Relaxed surfaces of NHf2I2 (P-3c1)

Miller indices refer to the conventional cell with roughly a = 9.4 Å, c = 20.4 Å. A slab's termination, or an adsorbate's site, needn't be the most stable one. Unless it was free, the lattice is the bulk crystal's, which may come from another functional.

A (0001) slab (28 Hf, 28 I and 14 N atoms), relaxed in r2SCAN+rVV10:
70
Lattice="9.4735 0 0 -4.7368 8.2043 0 0 0 31.3668" pbc="T T F"
I 5.412 0.781 7.515
I -0.676 1.953 7.512
I 2.707 3.127 7.515
I 6.091 4.296 7.515
I 0 5.47 7.515
I 3.383 6.642 7.512
I -2.707 7.813 7.512
Hf 7.445 0.393 9.612
Hf 1.355 1.56 9.612
Hf 4.737 2.735 9.613
Hf -1.349 3.905 9.615
Hf 2.03 5.084 9.615
Hf 5.411 6.251 9.612
Hf -0.681 7.42 9.615
N 0 0 10.654
N 3.38 1.171 10.659
N 6.77 2.341 10.659
N 0.687 3.516 10.657
N 4.061 4.692 10.659
N -2.035 5.852 10.657
N 1.348 7.041 10.657
Hf 5.408 0.787 11.704
Hf -0.672 1.955 11.702
Hf 2.714 3.127 11.704
Hf 6.088 4.29 11.704
Hf 0 5.47 11.706
Hf 3.379 6.645 11.702
Hf -2.707 7.809 11.702
I 7.444 0.401 13.792
I 1.361 1.557 13.792
I 4.737 2.735 13.82
I -1.349 3.908 13.81
I 2.027 5.082 13.81
I 5.404 6.247 13.792
I -0.678 7.419 13.81
I 0 5.47 17.547
I 4.059 0.786 17.557
I 0.668 1.958 17.575
I 6.764 3.122 17.557
I 3.388 4.296 17.557
I -3.375 6.647 17.575
I 2.708 7.804 17.575
Hf 2.03 0.396 19.665
Hf 8.116 1.56 19.665
Hf 4.737 2.735 19.661
Hf 1.352 3.914 19.663
Hf -2.023 5.077 19.663
Hf 4.065 6.249 19.665
Hf 0.671 7.418 19.663
N 0 0 20.713
N 6.085 1.164 20.71
N 2.702 2.353 20.71
N -0.676 3.512 20.707
N 5.423 4.688 20.71
N 2.033 5.863 20.707
N -1.357 7.034 20.707
Hf 4.056 0.784 21.752
Hf 0.674 1.954 21.754
Hf 6.767 3.121 21.752
Hf 3.388 4.3 21.752
Hf 0 5.47 21.753
Hf -3.382 6.644 21.754
Hf 2.708 7.811 21.754
I 2.029 0.391 23.855
I 8.12 1.562 23.855
I 4.737 2.735 23.852
I 1.355 3.908 23.851
I -2.03 5.077 23.851
I 4.061 6.251 23.855
I 0.675 7.423 23.851
